Relaxed point defects in Ba2Sr2HfZr3O12 (P21/c)

Each is one defect in a periodic cell, named by the atoms that it adds and removes. Nearby atoms may have rearranged, and its site needn't be the most stable one. Unless it was free, the lattice is the bulk crystal's, which may come from another functional.

One O vacancy (Ba16Hf8O95Sr16Zr24, charge +2), relaxed in r2SCAN:
159
Lattice="-0.0115 0 11.76 -0.0057 -11.742 5.88 16.5897 0 -0.0162" pbc="T T T"
O 10.238 -0.065 0.29
O 8.013 -1.62 1.243
O 4.436 -1.579 1.35
O 12.498 -1.642 1.292
O 16.51 -1.446 1.477
Ba 2.065 -5.872 2.939
O 14.5 -3.081 2.916
Zr 4.192 -2.97 2.904
Hf -0.001 -2.94 2.941
Zr 8.29 -2.906 2.942
Zr 12.389 -2.923 2.949
O 2.078 -2.793 2.939
O 10.333 -2.542 2.885
Sr 6.11 -0.06 2.855
O 6.249 -3.313 2.956
Sr 10.365 -5.862 3.084
O 7.982 -7.114 4.166
O 7.958 -1.262 4.187
O 12.533 -1.293 4.236
O 4.46 -7.227 4.287
O 12.552 -7.206 4.275
O 4.431 -1.37 4.288
O 16.474 -7.365 4.419
O 0.084 -4.433 4.384
O 16.484 -1.502 4.424
O 4.061 -4.287 4.517
O 12.182 -4.256 4.543
O 8.524 -4.179 4.624
O 10.334 -6.191 5.73
Sr 6.218 -2.934 5.715
O 14.493 -11.644 5.837
Sr 6.206 -8.776 5.766
O 10.335 -0.369 5.801
O 2.081 -0.151 5.849
Zr 8.287 -0.01 5.838
Zr 4.218 -11.722 5.869
Zr 12.363 -11.736 5.913
Ba 2.069 -8.825 5.899
Ba 14.512 -8.814 5.873
Sr 10.401 -8.738 5.888
O 2.079 -6.021 5.86
Hf -0.005 -5.876 5.879
Zr 4.194 -5.857 5.851
Zr 8.281 -5.884 5.851
Zr 12.39 -5.873 5.891
O 14.501 -5.724 5.892
Ba 2.066 -2.953 5.88
Ba 14.52 -2.928 5.863
Hf -0.005 -0.003 5.883
Zr 12.405 -0.006 5.883
O 6.248 -5.518 6.004
Sr 10.366 -2.948 5.977
O 6.308 -11.303 6.136
O 8.107 -7.652 7.059
O 8.016 -1.69 7.105
O 12.478 -7.482 7.199
O 4.404 -7.441 7.237
O 4.432 -1.572 7.229
O 12.539 -1.579 7.225
O 0.084 -10.255 7.327
O 0.089 -4.376 7.33
O 16.506 -7.317 7.36
O 16.488 -1.443 7.362
O 12.37 -10.453 7.534
O 3.983 -10.406 7.469
O 4.036 -4.513 7.466
O 12.159 -4.535 7.488
O 8.548 -4.68 7.586
O 10.266 -8.758 8.529
O 6.32 -9.253 8.65
O 10.316 -2.605 8.642
Sr 6.188 -0.027 8.573
Sr 6.13 -5.799 8.674
Ba 2.051 -11.74 8.819
Ba 14.539 -11.737 8.785
O 14.501 -8.912 8.833
Hf 0.001 -8.803 8.826
Zr 4.224 -8.832 8.784
Zr 12.375 -8.802 8.817
O 2.099 -8.658 8.838
Ba 2.063 -5.866 8.818
Ba 14.512 -5.883 8.802
Zr 8.292 -3.002 8.758
O 14.483 -3.049 8.847
Hf -0.007 -2.935 8.825
Zr 4.193 -2.933 8.798
Zr 12.364 -2.921 8.837
O 2.08 -2.77 8.833
Sr 10.406 -0.043 8.757
Ba 14.5 -0.017 8.816
Zr 8.246 -8.618 8.907
O 6.251 -3.284 8.897
Sr 10.502 -11.725 8.962
Sr 10.41 -5.814 8.957
O 8.018 -7.035 10.016
O 8.065 -1.207 9.981
O 12.445 -7.187 10.103
O 4.506 -7.257 10.172
O 4.491 -1.339 10.177
O 12.331 -1.313 10.168
O 0.084 -10.303 10.264
O 16.493 -7.365 10.299
O 0.08 -4.431 10.265
O 16.497 -1.496 10.3
O 4.127 -10.161 10.386
O 8.536 -10.115 10.35
O 12.133 -10.123 10.437
O 4.067 -4.295 10.391
O 12.119 -4.268 10.422
O 8.568 -4.137 10.524
O 10.312 -6.263 11.63
Zr 8.226 -0.099 11.572
Zr 4.18 -11.737 11.729
Ba 14.512 -8.796 11.734
O 2.078 -6.036 11.725
Zr 4.194 -5.876 11.726
O 14.479 -5.749 11.74
Sr 6.169 -2.987 11.659
Ba 14.51 -2.931 11.746
O 2.095 -0.152 11.726
O 14.499 -11.585 11.754
Ba 2.065 -8.828 11.761
Sr 6.151 -8.829 11.795
Hf -0.009 -5.878 11.756
Zr 12.357 -5.894 11.774
Zr 8.305 -5.813 11.806
Ba 2.061 -2.953 11.764
Hf -0.006 -0.008 11.754
O 6.242 -11.374 11.873
O 6.252 -5.511 11.872
Sr 10.388 -2.933 11.941
Sr 10.36 -8.838 11.953
O 8.051 -7.544 12.996
O 12.496 -7.495 13.075
O 4.391 -7.449 13.116
O 0.098 -10.255 13.209
O 16.491 -7.318 13.238
O 0.084 -4.386 13.202
O 4.005 -10.385 13.324
O 4.014 -4.524 13.319
O 8.592 -10.457 13.39
O 12.132 -10.4 13.353
O 8.609 -4.581 13.429
O 12.108 -4.541 13.356
O 6.237 -9.191 14.631
Sr 6.189 -5.874 14.566
Ba 2.052 -11.728 14.71
O 14.492 -8.964 14.682
Hf -0.015 -8.811 14.703
Zr 4.181 -8.825 14.69
Zr 8.271 -8.802 14.699
Zr 12.383 -8.793 14.718
O 2.071 -8.664 14.725
O 10.32 -8.45 14.685
Ba 14.512 -5.881 14.678
O 0.074 -10.302 16.15
O 4.101 -10.145 16.3
O 12.161 -10.147 16.305
O 8.454 -10.005 16.471

One O vacancy (Ba16Hf8O95Sr16Zr24), relaxed in r2SCAN:
159
Lattice="-0.0115 0 11.76 -0.0057 -11.742 5.88 16.5897 0 -0.0162" pbc="T T T"
Zr 12.377 -0.015 0.019
O 7.989 -1.676 1.255
O 4.45 -1.593 1.326
O 12.565 -1.606 1.328
O 16.481 -1.441 1.475
O 10.332 -2.534 2.838
Sr 6.23 -0.057 2.758
Ba 2.071 -5.862 2.944
O 14.503 -3.102 2.93
Zr 4.209 -2.955 2.905
Hf -0.001 -2.933 2.938
Zr 8.291 -2.94 2.934
O 2.083 -2.76 2.929
Ba 14.514 -0.007 2.914
O 6.25 -3.339 3.024
Zr 12.374 -2.916 2.956
Sr 10.352 -5.854 3.087
O 7.991 -7.134 4.196
O 7.988 -1.264 4.197
O 4.447 -7.21 4.267
O 12.565 -7.202 4.27
O 4.449 -1.341 4.267
O 12.559 -1.328 4.268
O 16.474 -7.361 4.415
O 0.106 -4.424 4.384
O 16.476 -1.488 4.414
O 4.02 -4.267 4.529
O 12.137 -4.27 4.538
O 8.589 -4.196 4.61
Sr 6.231 -8.797 5.74
Sr 6.228 -2.922 5.721
O 10.332 -6.263 5.77
Zr 4.207 -5.852 5.844
O 10.325 -0.384 5.763
O 2.084 -0.148 5.846
Hf -0.007 -11.739 5.878
O 14.5 -11.572 5.873
O 6.248 -11.37 5.918
Ba 2.07 -8.813 5.891
Ba 14.51 -8.794 5.856
O 2.079 -6.039 5.864
Hf -0.005 -5.868 5.876
Zr 8.289 -5.876 5.875
Zr 12.372 -5.887 5.896
O 14.502 -5.698 5.873
Ba 2.069 -2.94 5.883
Ba 14.509 -2.922 5.854
Zr 8.282 -0.01 5.879
Zr 12.368 -0.014 5.895
Sr 10.344 -8.814 6.033
O 6.247 -5.476 5.966
Sr 10.348 -2.95 6.025
O 8.004 -7.543 7.136
O 8.004 -1.684 7.129
O 4.432 -7.462 7.212
O 12.557 -7.475 7.206
O 4.43 -1.596 7.206
O 12.547 -1.604 7.206
O 0.098 -10.248 7.324
O 0.104 -4.379 7.324
O 16.481 -7.314 7.355
O 16.483 -1.441 7.353
O 4.087 -10.399 7.478
O 12.131 -10.407 7.484
O 8.589 -4.612 7.55
O 4.013 -4.535 7.466
O 12.132 -4.534 7.48
O 8.533 -10.483 7.566
O 10.32 -8.406 8.695
Sr 6.229 -5.901 8.662
O 10.329 -2.541 8.72
Sr 6.225 -0.023 8.677
Ba 2.077 -11.721 8.821
O 14.493 -8.97 8.809
Zr 4.236 -8.812 8.785
Zr 8.265 -8.805 8.825
Zr 12.362 -8.789 8.837
Hf 16.579 -8.807 8.803
O 2.077 -8.661 8.824
Ba 2.068 -5.872 8.825
Ba 14.506 -5.88 8.795
O 14.497 -3.097 8.809
Zr 4.201 -2.958 8.785
Hf -0.007 -2.935 8.818
Zr 8.29 -2.943 8.813
Zr 12.367 -2.917 8.837
O 2.073 -2.77 8.81
Ba 14.507 -0.009 8.794
O 6.245 -3.318 8.905
Sr 10.337 -11.727 8.958
Sr 10.345 -5.861 8.963
O 4.441 -7.214 10.146
O 12.55 -7.2 10.148
O 7.986 -7.144 10.077
O 4.424 -1.341 10.144
O 8.004 -1.263 10.07
O 12.55 -1.328 10.15
O 0.087 -10.297 10.263
O 16.468 -7.36 10.293
O 0.097 -4.426 10.264
O 16.475 -1.488 10.295
O 4.114 -10.131 10.397
O 12.12 -10.139 10.421
O 4.016 -4.268 10.411
O 12.13 -4.273 10.419
O 8.52 -10.057 10.48
O 8.582 -4.201 10.49
Sr 6.222 -2.921 11.597
Zr 4.211 -11.727 11.727
Sr 6.215 -8.807 11.673
Ba 14.503 -8.795 11.733
O 10.323 -6.271 11.656
O 2.072 -6.042 11.744
Zr 4.202 -5.854 11.725
Ba 14.505 -2.926 11.734
O 10.323 -0.394 11.675
Hf -0.012 -11.738 11.755
O 14.492 -11.572 11.755
Ba 2.078 -8.821 11.754
Hf -0.01 -5.871 11.757
Zr 8.283 -5.875 11.755
Zr 12.363 -5.89 11.776
O 14.493 -5.703 11.755
O 6.242 -5.477 11.845
Ba 2.064 -2.943 11.762
O 2.075 -0.154 11.764
Zr 8.282 -0.004 11.751
O 6.244 -11.368 11.902
Sr 10.331 -8.828 11.918
Sr 10.344 -2.954 11.905
O 7.994 -7.538 13.026
O 4.428 -7.456 13.096
O 12.547 -7.479 13.088
O 0.102 -10.249 13.203
O 16.47 -7.316 13.233
O 0.1 -4.378 13.204
O 3.997 -10.394 13.337
O 4.008 -4.532 13.344
O 8.594 -10.475 13.424
O 12.122 -10.405 13.361
O 8.583 -4.608 13.428
O 12.122 -4.533 13.359
Sr 6.22 -5.892 14.543
O 10.322 -8.408 14.604
Ba 2.061 -11.733 14.704
O 14.491 -8.977 14.689
Hf -0.013 -8.806 14.697
Zr 4.196 -8.824 14.672
Zr 8.281 -8.808 14.702
Zr 12.362 -8.789 14.719
O 2.068 -8.634 14.695
Ba 14.502 -5.878 14.674
Sr 10.341 -11.728 14.85
O 6.239 -9.208 14.756
O 0.095 -10.297 16.144
O 4.005 -10.14 16.288
O 12.121 -10.143 16.302
O 8.58 -10.068 16.374
Zr 4.197 -11.727 17.602

One O vacancy (Ba16Hf8O95Sr16Zr24, charge +1, atomic moments summing to 0.3 μB), relaxed in r2SCAN:
159
Lattice="-0.0115 0 11.76 -0.0057 -11.742 5.88 16.5897 0 -0.0162" pbc="T T T"
Zr 12.379 -0.011 0.021
O 4.444 -1.594 1.328
O 8.002 -1.639 1.253
O 12.543 -1.614 1.321
O 16.489 -1.446 1.475
Sr 6.176 -0.045 2.808
Ba 2.069 -5.866 2.942
O 14.501 -3.099 2.928
Zr 4.201 -2.961 2.903
Hf -0.002 -2.938 2.938
Zr 8.293 -2.922 2.94
O 2.08 -2.777 2.931
O 10.334 -2.542 2.851
Ba 14.522 -0.007 2.911
O 6.252 -3.32 2.999
Zr 12.383 -2.923 2.955
Sr 10.361 -5.857 3.095
Sr 10.423 -0.004 3.118
O 7.992 -7.122 4.183
O 7.992 -1.259 4.19
O 4.45 -7.212 4.266
O 12.552 -7.203 4.274
O 4.438 -1.351 4.271
O 12.544 -1.317 4.257
O 16.477 -7.361 4.415
O 0.101 -4.429 4.385
O 16.477 -1.494 4.416
O 4.038 -4.273 4.526
O 12.147 -4.268 4.54
O 8.566 -4.187 4.617
Sr 6.227 -8.79 5.728
Sr 6.221 -2.928 5.714
O 10.332 -6.235 5.765
Zr 4.202 -5.857 5.845
O 10.334 -0.387 5.78
O 14.5 -11.588 5.871
Ba 2.071 -8.82 5.889
Ba 14.517 -8.799 5.86
O 2.081 -6.034 5.867
Hf -0.003 -5.872 5.878
Zr 8.285 -5.879 5.863
Zr 12.384 -5.879 5.897
O 14.502 -5.705 5.877
Ba 2.069 -2.95 5.883
Ba 14.516 -2.926 5.859
O 2.08 -0.165 5.863
Hf -0.005 -0.001 5.879
Zr 8.291 -0.006 5.863
Zr 12.386 -0.014 5.898
O 6.268 -11.318 6.048
Sr 10.397 -8.772 5.962
O 6.25 -5.486 5.977
Sr 10.358 -2.95 6.01
O 8.021 -7.588 7.107
O 7.998 -1.685 7.118
O 4.436 -7.458 7.214
O 12.538 -7.476 7.204
O 4.446 -1.587 7.21
O 12.548 -1.599 7.213
O 0.103 -10.253 7.326
O 0.101 -4.379 7.327
O 16.482 -7.316 7.356
O 16.479 -1.444 7.357
O 3.998 -10.409 7.47
O 12.162 -10.414 7.488
O 4.029 -4.532 7.47
O 12.134 -4.532 7.483
O 8.581 -4.633 7.565
Sr 6.194 -0.02 8.6
O 10.304 -8.477 8.659
Sr 6.172 -5.85 8.656
O 10.321 -2.544 8.714
Ba 2.059 -11.736 8.822
O 6.269 -9.231 8.831
O 14.496 -8.965 8.81
Hf -0.003 -8.807 8.819
Zr 4.211 -8.83 8.782
Zr 12.374 -8.793 8.83
O 2.082 -8.64 8.818
Ba 2.065 -5.863 8.822
Ba 14.512 -5.88 8.798
O 14.493 -3.09 8.819
Zr 8.29 -2.973 8.785
Hf -0.008 -2.936 8.82
Zr 4.199 -2.944 8.787
Zr 12.37 -2.918 8.838
O 2.079 -2.768 8.818
Ba 14.51 -0.011 8.805
Zr 8.264 -8.694 8.881
O 6.248 -3.319 8.9
Sr 10.386 -5.851 8.958
O 7.968 -1.234 10.031
O 12.524 -7.196 10.132
O 7.971 -7.095 10.053
O 4.464 -7.225 10.152
O 4.462 -1.336 10.153
O 12.509 -1.326 10.154
O 0.094 -10.298 10.266
O 16.472 -7.363 10.295
O 0.093 -4.428 10.265
O 16.476 -1.492 10.296
O 4.044 -10.141 10.406
O 8.59 -10.087 10.424
O 12.128 -10.14 10.421
O 4.042 -4.274 10.406
O 12.125 -4.274 10.418
O 8.575 -4.167 10.509
O 10.317 -6.274 11.632
Sr 6.19 -2.954 11.616
Zr 8.245 -0.072 11.639
Zr 4.19 -11.729 11.72
Sr 6.182 -8.801 11.665
Ba 14.507 -8.796 11.734
O 2.075 -6.039 11.739
Zr 4.197 -5.863 11.724
Ba 14.506 -2.928 11.737
O 10.293 -0.336 11.718
O 2.082 -0.166 11.739
O 14.495 -11.579 11.754
O 6.245 -11.352 11.842
Ba 2.064 -8.82 11.763
Hf -0.011 -5.873 11.757
Zr 12.363 -5.891 11.775
Zr 8.294 -5.839 11.786
O 14.488 -5.718 11.75
Ba 2.063 -2.949 11.763
Hf -0.007 -0.002 11.758
Sr 10.355 -8.835 11.93
O 6.247 -5.488 11.86
Sr 10.373 -2.941 11.917
O 8.009 -7.548 13.004
O 4.426 -7.464 13.091
O 12.528 -7.484 13.083
O 0.096 -10.253 13.206
O 16.477 -7.317 13.235
O 0.092 -4.383 13.204
O 4.02 -10.404 13.341
O 4.015 -4.535 13.339
O 8.589 -10.475 13.419
O 12.124 -10.403 13.358
O 8.595 -4.602 13.433
O 12.116 -4.536 13.356
O 10.322 -8.428 14.633
Sr 6.205 -5.883 14.551
Ba 2.059 -11.73 14.708
O 6.24 -9.2 14.736
O 14.492 -8.968 14.687
Hf -0.012 -8.808 14.699
Zr 4.193 -8.825 14.673
Zr 8.277 -8.807 14.694
Zr 12.375 -8.788 14.718
O 2.072 -8.649 14.698
Ba 14.507 -5.881 14.675
Sr 10.381 -11.732 14.796
O 0.087 -10.299 16.146
O 4.04 -10.141 16.294
O 12.139 -10.149 16.294
O 8.533 -10.039 16.425
Zr 4.2 -11.723 17.613
